Relaxed structures from a DFT study of an adlayer of atomic Br on Si-terminated ZrSi2(021) (axes c < a < b)

They can include metastable forms and reference structures, such as a clean host or a free molecule. Learned potentials proposed many of the starting structures, and made any amorphous part.

A slab (6 Br, 36 Si and 18 Zr atoms), relaxed in rev-vdW-DF2 with the first 30 atoms held:
60
Lattice="9.9472 0 0 -3.7619 9.2084 0 0 0 25" pbc="T T F"
Si 2.498 0.55 6
Si 4.559 3.619 6
Si 6.621 6.689 6
Si 7.399 1.712 6.352
Si -0.487 4.781 6.352
Si 1.575 7.851 6.352
Zr 9.669 0.187 7.045
Zr 1.783 3.256 7.045
Zr 3.845 6.326 7.045
Zr 4.782 1.242 7.301
Zr 6.844 4.311 7.301
Zr -1.041 7.381 7.301
Si -0.833 2.787 7.994
Si 1.229 5.856 7.994
Si 3.291 8.926 7.994
Si 2.007 0.879 8.345
Si 4.068 3.949 8.345
Si 6.13 7.018 8.345
Si 5.917 2.707 9.291
Si -1.969 5.777 9.291
Si 0.093 8.846 9.291
Si 8.756 0.8 9.642
Si 0.871 3.869 9.642
Si 2.932 6.939 9.642
Zr 3.141 2.345 10.335
Zr 5.202 5.414 10.335
Zr -2.683 8.484 10.335
Zr 6.14 0.33 10.591
Zr 8.202 3.4 10.591
Zr 0.316 6.469 10.591
Si 0.502 1.89 11.251
Si 2.563 4.96 11.251
Si 4.625 8.029 11.251
Si 5.479 3.001 11.655
Si -2.406 6.07 11.655
Si -0.345 9.139 11.655
Si 7.323 1.762 12.575
Si -0.562 4.831 12.575
Si 1.5 7.9 12.575
Si 2.29 2.917 12.991
Si 4.351 5.987 12.99
Si -3.535 9.056 12.99
Zr 4.679 1.311 13.607
Zr 6.74 4.381 13.607
Zr -1.145 7.45 13.607
Zr -0.332 2.45 13.893
Zr 1.73 5.519 13.893
Zr 3.791 8.589 13.892
Si 2.036 0.86 14.33
Si 4.098 3.929 14.33
Si 6.158 7 14.33
Si 7.161 1.873 15.018
Si -0.725 4.942 15.018
Si 1.336 8.011 15.018
Br 0.929 1.605 16.275
Br 2.993 4.675 16.275
Br 5.05 7.747 16.274
Br 6.324 2.417 17.092
Br -1.575 5.494 17.083
Br 0.498 8.555 17.091

A slab (7 Br, 36 Si and 18 Zr atoms), relaxed in rev-vdW-DF2 with the first 30 atoms held:
61
Lattice="9.9472 0 0 -3.7619 9.2084 0 0 0 25" pbc="T T F"
Si 2.498 0.55 6
Si 4.559 3.619 6
Si 6.621 6.689 6
Si 7.399 1.712 6.352
Si -0.487 4.781 6.352
Si 1.575 7.851 6.352
Zr 9.669 0.187 7.045
Zr 1.783 3.256 7.045
Zr 3.845 6.326 7.045
Zr 4.782 1.242 7.301
Zr 6.844 4.311 7.301
Zr -1.041 7.381 7.301
Si -0.833 2.787 7.994
Si 1.229 5.856 7.994
Si 3.291 8.926 7.994
Si 2.007 0.879 8.345
Si 4.068 3.949 8.345
Si 6.13 7.018 8.345
Si 5.917 2.707 9.291
Si -1.969 5.777 9.291
Si 0.093 8.846 9.291
Si 8.756 0.8 9.642
Si 0.871 3.869 9.642
Si 2.932 6.939 9.642
Zr 3.141 2.345 10.335
Zr 5.202 5.414 10.335
Zr -2.683 8.484 10.335
Zr 6.14 0.33 10.591
Zr 8.202 3.4 10.591
Zr 0.316 6.469 10.591
Si 0.495 1.894 11.253
Si 2.554 4.967 11.278
Si 4.615 8.034 11.278
Si 5.497 3.007 11.614
Si -2.405 6.052 11.615
Si -0.333 9.132 11.627
Si 7.306 1.761 12.588
Si -0.568 4.848 12.588
Si 1.437 7.943 12.722
Si 2.268 2.944 12.978
Si 4.32 6.007 13.015
Si -3.568 9.065 12.978
Zr 4.635 1.385 13.535
Zr -1.229 7.464 13.535
Zr 6.735 4.384 13.566
Zr -0.399 2.495 13.885
Zr 1.694 5.509 13.965
Zr 3.788 8.626 13.965
Si 1.983 0.895 14.344
Si 4.113 3.934 14.304
Si 6.161 6.983 14.304
Si 7.006 1.893 15.075
Si -0.804 5.077 15.075
Si 0.156 8.805 15.488
Br 2.188 7.439 15.988
Br 0.796 1.692 16.226
Br 3.107 4.319 16.343
Br 5.423 7.768 16.343
Br 6.681 2.175 17.329
Br -1.188 5.272 17.329
Br -0.301 9.113 17.692

A slab (7 Br, 36 Si and 18 Zr atoms), relaxed in rev-vdW-DF2 with the first 30 atoms held:
61
Lattice="9.9472 0 0 -3.7619 9.2084 0 0 0 25" pbc="T T F"
Si 2.498 0.55 6
Si 4.559 3.619 6
Si 6.621 6.689 6
Si 7.399 1.712 6.352
Si -0.487 4.781 6.352
Si 1.575 7.851 6.352
Zr 9.669 0.187 7.045
Zr 1.783 3.256 7.045
Zr 3.845 6.326 7.045
Zr 4.782 1.242 7.301
Zr 6.844 4.311 7.301
Zr -1.041 7.381 7.301
Si -0.833 2.787 7.994
Si 1.229 5.856 7.994
Si 3.291 8.926 7.994
Si 2.007 0.879 8.345
Si 4.068 3.949 8.345
Si 6.13 7.018 8.345
Si 5.917 2.707 9.291
Si -1.969 5.777 9.291
Si 0.093 8.846 9.291
Si 8.756 0.8 9.642
Si 0.871 3.869 9.642
Si 2.932 6.939 9.642
Zr 3.141 2.345 10.335
Zr 5.202 5.414 10.335
Zr -2.683 8.484 10.335
Zr 6.14 0.33 10.591
Zr 8.202 3.4 10.591
Zr 0.316 6.469 10.591
Si 0.495 1.892 11.228
Si 2.566 4.965 11.22
Si 4.624 8.025 11.245
Si 5.478 3.017 11.667
Si -2.413 6.061 11.674
Si -0.363 9.142 11.656
Si 7.296 1.768 12.584
Si -0.591 4.847 12.585
Si 1.471 7.911 12.572
Si 2.26 2.943 12.934
Si 4.373 6.004 12.997
Si -3.556 9.08 12.965
Zr 4.67 1.328 13.657
Zr -1.151 7.455 13.695
Zr 6.752 4.409 13.783
Zr 1.73 5.505 13.814
Zr -0.335 2.47 13.869
Zr 3.787 8.592 13.868
Si 2.009 0.911 14.264
Si 4.044 3.949 14.281
Si 6.153 7.073 14.345
Si 7.107 1.864 14.982
Si 1.296 7.971 14.957
Si -0.629 4.9 15.098
Br 0.958 1.669 16.208
Br 2.893 4.656 16.187
Br 5.038 7.92 16.252
Br 6.309 4.753 16.413
Br 5.185 1.579 16.54
Br -0.674 7.987 16.488
Br -0.423 4.709 17.417

A slab (7 Br, 36 Si and 18 Zr atoms), relaxed in rev-vdW-DF2 with the first 30 atoms held:
61
Lattice="9.9472 0 0 -3.7619 9.2084 0 0 0 25" pbc="T T F"
Si 2.498 0.55 6
Si 4.559 3.619 6
Si 6.621 6.689 6
Si 7.399 1.712 6.352
Si -0.487 4.781 6.352
Si 1.575 7.851 6.352
Zr 9.669 0.187 7.045
Zr 1.783 3.256 7.045
Zr 3.845 6.326 7.045
Zr 4.782 1.242 7.301
Zr 6.844 4.311 7.301
Zr -1.041 7.381 7.301
Si -0.833 2.787 7.994
Si 1.229 5.856 7.994
Si 3.291 8.926 7.994
Si 2.007 0.879 8.345
Si 4.068 3.949 8.345
Si 6.13 7.018 8.345
Si 5.917 2.707 9.291
Si -1.969 5.777 9.291
Si 0.093 8.846 9.291
Si 8.756 0.8 9.642
Si 0.871 3.869 9.642
Si 2.932 6.939 9.642
Zr 3.141 2.345 10.335
Zr 5.202 5.414 10.335
Zr -2.683 8.484 10.335
Zr 6.14 0.33 10.591
Zr 8.202 3.4 10.591
Zr 0.316 6.469 10.591
Si 0.503 1.89 11.232
Si 2.556 4.962 11.227
Si 4.62 8.035 11.226
Si 5.45 3.002 11.659
Si -2.418 6.097 11.659
Si -0.348 9.142 11.677
Si 7.293 1.789 12.565
Si -0.599 4.85 12.568
Si 1.454 7.932 12.606
Si 4.306 6.016 12.936
Si 2.277 2.926 12.981
Si -3.546 9.065 12.981
Zr 6.71 4.401 13.664
Zr 4.67 1.321 13.777
Zr -0.328 2.448 13.839
Zr -1.155 7.456 13.78
Zr 1.724 5.543 13.854
Zr 3.769 8.585 13.851
Si 1.989 0.893 14.325
Si 4.053 3.983 14.296
Si 6.093 7.021 14.294
Si 7.153 1.918 14.929
Si -0.777 4.928 14.936
Si 1.416 7.959 15.13
Br 0.843 1.668 16.229
Br 2.973 4.791 16.2
Br 4.938 7.718 16.197
Br -1.594 7.576 16.449
Br 4.416 1.692 16.451
Br 6.833 4.351 16.511
Br 1.649 7.805 17.437

A slab (8 Br, 36 Si and 18 Zr atoms), relaxed in rev-vdW-DF2 with the first 30 atoms held:
62
Lattice="9.9472 0 0 -3.7619 9.2084 0 0 0 25" pbc="T T F"
Si 2.498 0.55 6
Si 4.559 3.619 6
Si 6.621 6.689 6
Si 7.399 1.712 6.352
Si -0.487 4.781 6.352
Si 1.575 7.851 6.352
Zr 9.669 0.187 7.045
Zr 1.783 3.256 7.045
Zr 3.845 6.326 7.045
Zr 4.782 1.242 7.301
Zr 6.844 4.311 7.301
Zr -1.041 7.381 7.301
Si -0.833 2.787 7.994
Si 1.229 5.856 7.994
Si 3.291 8.926 7.994
Si 2.007 0.879 8.345
Si 4.068 3.949 8.345
Si 6.13 7.018 8.345
Si 5.917 2.707 9.291
Si -1.969 5.777 9.291
Si 0.093 8.846 9.291
Si 8.756 0.8 9.642
Si 0.871 3.869 9.642
Si 2.932 6.939 9.642
Zr 3.141 2.345 10.335
Zr 5.202 5.414 10.335
Zr -2.683 8.484 10.335
Zr 6.14 0.33 10.591
Zr 8.202 3.4 10.591
Zr 0.316 6.469 10.591
Si 0.495 1.895 11.237
Si 2.564 4.971 11.27
Si 4.615 8.024 11.27
Si 5.514 3.032 11.636
Si -2.421 6.026 11.636
Si -0.343 9.139 11.62
Si 7.289 1.778 12.6
Si -0.589 4.858 12.6
Si 1.412 7.96 12.72
Si 2.234 2.947 12.943
Si -3.583 9.096 12.943
Si 4.333 5.998 13.029
Zr 4.621 1.385 13.533
Zr -1.235 7.476 13.533
Zr 6.719 4.395 13.797
Zr -0.416 2.506 13.865
Zr 1.697 5.523 13.926
Zr 3.776 8.618 13.926
Si 1.97 0.904 14.328
Si 4.033 3.9 14.317
Si 6.162 7.07 14.316
Si 6.992 1.819 15.105
Si -0.74 5.118 15.105
Si 0.147 8.811 15.502
Br 2.178 7.446 15.953
Br 0.773 1.708 16.192
Br 2.832 4.283 16.25
Br 5.353 8.036 16.249
Br 6.14 4.784 16.366
Br 7.025 1.631 17.408
Br -0.553 5.157 17.408
Br -0.319 9.125 17.699

A slab (8 Br, 36 Si and 18 Zr atoms), relaxed in rev-vdW-DF2 with the first 30 atoms held:
62
Lattice="9.9472 0 0 -3.7619 9.2084 0 0 0 25" pbc="T T F"
Si 2.498 0.55 6
Si 4.559 3.619 6
Si 6.621 6.689 6
Si 7.399 1.712 6.352
Si -0.487 4.781 6.352
Si 1.575 7.851 6.352
Zr 9.669 0.187 7.045
Zr 1.783 3.256 7.045
Zr 3.845 6.326 7.045
Zr 4.782 1.242 7.301
Zr 6.844 4.311 7.301
Zr -1.041 7.381 7.301
Si -0.833 2.787 7.994
Si 1.229 5.856 7.994
Si 3.291 8.926 7.994
Si 2.007 0.879 8.345
Si 4.068 3.949 8.345
Si 6.13 7.018 8.345
Si 5.917 2.707 9.291
Si -1.969 5.777 9.291
Si 0.093 8.846 9.291
Si 8.756 0.8 9.642
Si 0.871 3.869 9.642
Si 2.932 6.939 9.642
Zr 3.141 2.345 10.335
Zr 5.202 5.414 10.335
Zr -2.683 8.484 10.335
Zr 6.14 0.33 10.591
Zr 8.202 3.4 10.591
Zr 0.316 6.469 10.591
Si 0.495 1.895 11.212
Si 2.56 4.962 11.222
Si 4.622 8.032 11.222
Si 5.479 3.013 11.671
Si -2.418 6.066 11.671
Si -0.37 9.157 11.662
Si 7.266 1.797 12.61
Si -0.615 4.872 12.61
Si 1.454 7.932 12.574
Si 2.264 2.938 12.953
Si 4.329 6.001 12.975
Si -3.563 9.071 12.953
Zr 4.657 1.332 13.741
Zr -1.172 7.463 13.741
Zr -0.35 2.462 13.815
Zr 6.733 4.386 13.804
Zr 1.704 5.511 13.842
Zr 3.79 8.617 13.842
Si 1.968 0.905 14.297
Si 4.042 3.97 14.303
Si 6.101 7.034 14.303
Si 1.315 8.025 14.931
Si 7.258 1.818 15.134
Si -0.639 4.872 15.134
Br 0.819 1.677 16.163
Br 2.863 4.689 16.186
Br 4.989 7.854 16.186
Br 4.248 1.445 16.404
Br 6.271 4.696 16.409
Br -1.432 7.798 16.404
Br 7.436 1.62 17.429
Br -0.389 4.78 17.43

A slab (8 Br, 36 Si and 18 Zr atoms), relaxed in rev-vdW-DF2 with the first 30 atoms held:
62
Lattice="9.9472 0 0 -3.7619 9.2084 0 0 0 25" pbc="T T F"
Si 2.498 0.55 6
Si 4.559 3.619 6
Si 6.621 6.689 6
Si 7.399 1.712 6.352
Si -0.487 4.781 6.352
Si 1.575 7.851 6.352
Zr 9.669 0.187 7.045
Zr 1.783 3.256 7.045
Zr 3.845 6.326 7.045
Zr 4.782 1.242 7.301
Zr 6.844 4.311 7.301
Zr -1.041 7.381 7.301
Si -0.833 2.787 7.994
Si 1.229 5.856 7.994
Si 3.291 8.926 7.994
Si 2.007 0.879 8.345
Si 4.068 3.949 8.345
Si 6.13 7.018 8.345
Si 5.917 2.707 9.291
Si -1.969 5.777 9.291
Si 0.093 8.846 9.291
Si 8.756 0.8 9.642
Si 0.871 3.869 9.642
Si 2.932 6.939 9.642
Zr 3.141 2.345 10.335
Zr 5.202 5.414 10.335
Zr -2.683 8.484 10.335
Zr 6.14 0.33 10.591
Zr 8.202 3.4 10.591
Zr 0.316 6.469 10.591
Si 0.498 1.891 11.227
Si 2.561 4.962 11.227
Si 4.625 8.029 11.228
Si 5.482 3.02 11.664
Si -2.409 6.072 11.681
Si -0.36 9.129 11.664
Si 7.29 1.801 12.59
Si -0.613 4.866 12.615
Si 1.453 7.918 12.59
Si 2.244 2.946 12.933
Si 4.338 5.984 12.989
Si -3.537 9.07 12.988
Zr 4.677 1.313 13.617
Zr -0.348 2.464 13.845
Zr 6.719 4.397 13.78
Zr 1.712 5.53 13.845
Zr -1.168 7.464 13.78
Zr 3.757 8.613 13.83
Si 2.029 0.937 14.313
Si 4.022 3.906 14.312
Si 6.081 7.052 14.372
Si 7.181 1.837 15.09
Si 1.377 8.004 15.091
Si -0.635 4.881 15.154
Br 0.889 1.722 16.201
Br 2.867 4.662 16.201
Br 4.84 7.887 16.204
Br 6.249 4.838 16.361
Br -1.753 7.732 16.361
Br 7.08 1.793 17.376
Br -0.441 4.747 17.448
Br 1.381 8.102 17.377

A slab (9 Br, 36 Si and 18 Zr atoms), relaxed in rev-vdW-DF2 with the first 30 atoms held:
63
Lattice="9.9472 0 0 -3.7619 9.2084 0 0 0 25" pbc="T T F"
Si 2.498 0.55 6
Si 4.559 3.619 6
Si 6.621 6.689 6
Si 7.399 1.712 6.352
Si -0.487 4.781 6.352
Si 1.575 7.851 6.352
Zr 9.669 0.187 7.045
Zr 1.783 3.256 7.045
Zr 3.845 6.326 7.045
Zr 4.782 1.242 7.301
Zr 6.844 4.311 7.301
Zr -1.041 7.381 7.301
Si -0.833 2.787 7.994
Si 1.229 5.856 7.994
Si 3.291 8.926 7.994
Si 2.007 0.879 8.345
Si 4.068 3.949 8.345
Si 6.13 7.018 8.345
Si 5.917 2.707 9.291
Si -1.969 5.777 9.291
Si 0.093 8.846 9.291
Si 8.756 0.8 9.642
Si 0.871 3.869 9.642
Si 2.932 6.939 9.642
Zr 3.141 2.345 10.335
Zr 5.202 5.414 10.335
Zr -2.683 8.484 10.335
Zr 6.14 0.33 10.591
Zr 8.202 3.4 10.591
Zr 0.316 6.469 10.591
Si 0.498 1.893 11.212
Si 2.56 4.962 11.212
Si 4.622 8.032 11.212
Si 5.471 3.007 11.672
Si -2.415 6.076 11.672
Si -0.353 9.146 11.672
Si 7.262 1.804 12.613
Si -0.623 4.873 12.613
Si 1.438 7.943 12.613
Si 2.265 2.933 12.957
Si 4.327 6.002 12.957
Si -3.558 9.072 12.957
Zr 4.66 1.324 13.781
Zr -0.355 2.465 13.812
Zr 6.722 4.394 13.781
Zr 1.707 5.535 13.812
Zr -1.164 7.463 13.781
Zr 3.769 8.604 13.812
Si 1.968 0.905 14.301
Si 4.03 3.975 14.301
Si 6.092 7.044 14.301
Si 7.256 1.807 15.136
Si -0.629 4.877 15.136
Si 1.433 7.946 15.136
Br 0.801 1.689 16.155
Br 2.863 4.758 16.155
Br 4.925 7.828 16.155
Br 4.192 1.639 16.373
Br 6.253 4.708 16.373
Br -1.632 7.778 16.373
Br 7.44 1.684 17.421
Br -0.445 4.753 17.421
Br 1.617 7.823 17.421

A slab (9 Br, 36 Si and 18 Zr atoms), relaxed in rev-vdW-DF2 with the first 30 atoms held:
63
Lattice="9.9472 0 0 -3.7619 9.2084 0 0 0 25" pbc="T T F"
Si 2.498 0.55 6
Si 4.559 3.619 6
Si 6.621 6.689 6
Si 7.399 1.712 6.352
Si -0.487 4.781 6.352
Si 1.575 7.851 6.352
Zr 9.669 0.187 7.045
Zr 1.783 3.256 7.045
Zr 3.845 6.326 7.045
Zr 4.782 1.242 7.301
Zr 6.844 4.311 7.301
Zr -1.041 7.381 7.301
Si -0.833 2.787 7.994
Si 1.229 5.856 7.994
Si 3.291 8.926 7.994
Si 2.007 0.879 8.345
Si 4.068 3.949 8.345
Si 6.13 7.018 8.345
Si 5.917 2.707 9.291
Si -1.969 5.777 9.291
Si 0.093 8.846 9.291
Si 8.756 0.8 9.642
Si 0.871 3.869 9.642
Si 2.932 6.939 9.642
Zr 3.141 2.345 10.335
Zr 5.202 5.414 10.335
Zr -2.683 8.484 10.335
Zr 6.14 0.33 10.591
Zr 8.202 3.4 10.591
Zr 0.316 6.469 10.591
Si 0.497 1.898 11.206
Si 2.559 4.963 11.198
Si 4.616 8.03 11.208
Si 5.491 2.992 11.696
Si -2.416 6.088 11.675
Si -0.361 9.143 11.676
Si -0.629 4.877 12.591
Si 1.434 7.946 12.593
Si 7.291 1.784 12.674
Si 2.236 2.945 12.913
Si 4.305 6.023 12.914
Si -3.574 9.08 12.942
Zr 4.632 1.335 13.795
Zr -0.312 2.512 13.792
Zr 6.699 4.419 13.778
Zr 1.674 5.556 13.789
Zr -1.158 7.46 13.82
Zr 3.742 8.544 13.797
Si 1.958 0.912 14.238
Si 3.974 4.01 14.229
Si 6.083 7.048 14.239
Si -0.684 4.869 15.113
Si 1.416 7.994 15.119
Si 6.339 2.381 15.863
Br 0.842 1.733 16.133
Br 2.853 4.761 16.13
Br 4.899 7.755 16.136
Br -1.661 7.794 16.425
Br 6.228 4.625 16.628
Br 4.218 1.679 16.655
Br -0.417 4.746 17.417
Br 1.63 7.786 17.421
Br 7.62 1.548 17.5

A slab (9 Br, 36 Si and 18 Zr atoms), relaxed in rev-vdW-DF2 with the first 30 atoms held:
63
Lattice="9.9472 0 0 -3.7619 9.2084 0 0 0 25" pbc="T T F"
Si 2.498 0.55 6
Si 4.559 3.619 6
Si 6.621 6.689 6
Si 7.399 1.712 6.352
Si -0.487 4.781 6.352
Si 1.575 7.851 6.352
Zr 9.669 0.187 7.045
Zr 1.783 3.256 7.045
Zr 3.845 6.326 7.045
Zr 4.782 1.242 7.301
Zr 6.844 4.311 7.301
Zr -1.041 7.381 7.301
Si -0.833 2.787 7.994
Si 1.229 5.856 7.994
Si 3.291 8.926 7.994
Si 2.007 0.879 8.345
Si 4.068 3.949 8.345
Si 6.13 7.018 8.345
Si 5.917 2.707 9.291
Si -1.969 5.777 9.291
Si 0.093 8.846 9.291
Si 8.756 0.8 9.642
Si 0.871 3.869 9.642
Si 2.932 6.939 9.642
Zr 3.141 2.345 10.335
Zr 5.202 5.414 10.335
Zr -2.683 8.484 10.335
Zr 6.14 0.33 10.591
Zr 8.202 3.4 10.591
Zr 0.316 6.469 10.591
Si 0.496 1.894 11.196
Si 2.557 4.97 11.237
Si 4.613 8.031 11.237
Si 5.502 3.022 11.655
Si -2.417 6.042 11.655
Si -0.344 9.14 11.664
Si 7.282 1.776 12.588
Si -0.59 4.865 12.588
Si 1.455 7.931 12.68
Si 2.249 2.976 12.907
Si -3.605 9.07 12.907
Si 4.308 6.015 12.982
Zr 4.634 1.398 13.661
Zr -1.242 7.459 13.661
Zr -0.364 2.472 13.788
Zr 6.757 4.37 13.81
Zr 1.69 5.513 13.902
Zr 3.783 8.628 13.902
Si 1.923 0.936 14.181
Si 4.052 3.964 14.241
Si 6.11 7.028 14.241
Si 7.238 1.826 15.109
Si -0.653 4.887 15.109
Si 0.453 8.605 15.407
Br 0.854 1.654 16.119
Br 2.883 4.351 16.199
Br 2.217 7.42 16.168
Br 5.309 7.963 16.199
Br 6.259 4.705 16.43
Br 4.314 1.393 16.603
Br -1.358 7.758 16.603
Br 7.521 1.625 17.434
Br -0.36 4.701 17.434

A slab (36 Si and 18 Zr atoms), relaxed in rev-vdW-DF2 with the first 30 atoms held:
54
Lattice="9.9472 0 0 -3.7619 9.2084 0 0 0 25" pbc="T T F"
Si 2.498 0.55 6
Si 4.559 3.619 6
Si 6.621 6.689 6
Si 7.399 1.712 6.352
Si -0.487 4.781 6.352
Si 1.575 7.851 6.352
Zr 9.669 0.187 7.045
Zr 1.783 3.256 7.045
Zr 3.845 6.326 7.045
Zr 4.782 1.242 7.301
Zr 6.844 4.311 7.301
Zr -1.041 7.381 7.301
Si -0.833 2.787 7.994
Si 1.229 5.856 7.994
Si 3.291 8.926 7.994
Si 2.007 0.879 8.345
Si 4.068 3.949 8.345
Si 6.13 7.018 8.345
Si 5.917 2.707 9.291
Si -1.969 5.777 9.291
Si 0.093 8.846 9.291
Si 8.756 0.8 9.642
Si 0.871 3.869 9.642
Si 2.932 6.939 9.642
Zr 3.141 2.345 10.335
Zr 5.202 5.414 10.335
Zr -2.683 8.484 10.335
Zr 6.14 0.33 10.591
Zr 8.202 3.4 10.591
Zr 0.316 6.469 10.591
Si 0.514 1.882 11.28
Si 2.575 4.952 11.281
Si 4.637 8.02 11.28
Si 5.394 3.058 11.664
Si -2.492 6.128 11.665
Si -0.43 9.198 11.665
Si 7.222 1.83 12.594
Si -0.664 4.9 12.595
Si 1.398 7.97 12.595
Si 2.258 2.938 13
Si 4.319 6.006 13.002
Si -3.565 9.076 13.001
Zr 4.558 1.393 13.64
Zr 6.619 4.462 13.641
Zr -1.265 7.531 13.641
Zr -0.395 2.493 13.872
Zr 1.666 5.563 13.871
Zr 3.729 8.632 13.871
Si 1.815 1.009 14.525
Si 3.875 4.078 14.527
Si 5.937 7.147 14.525
Si 7.024 1.964 14.932
Si -0.861 5.033 14.933
Si 1.202 8.102 14.933
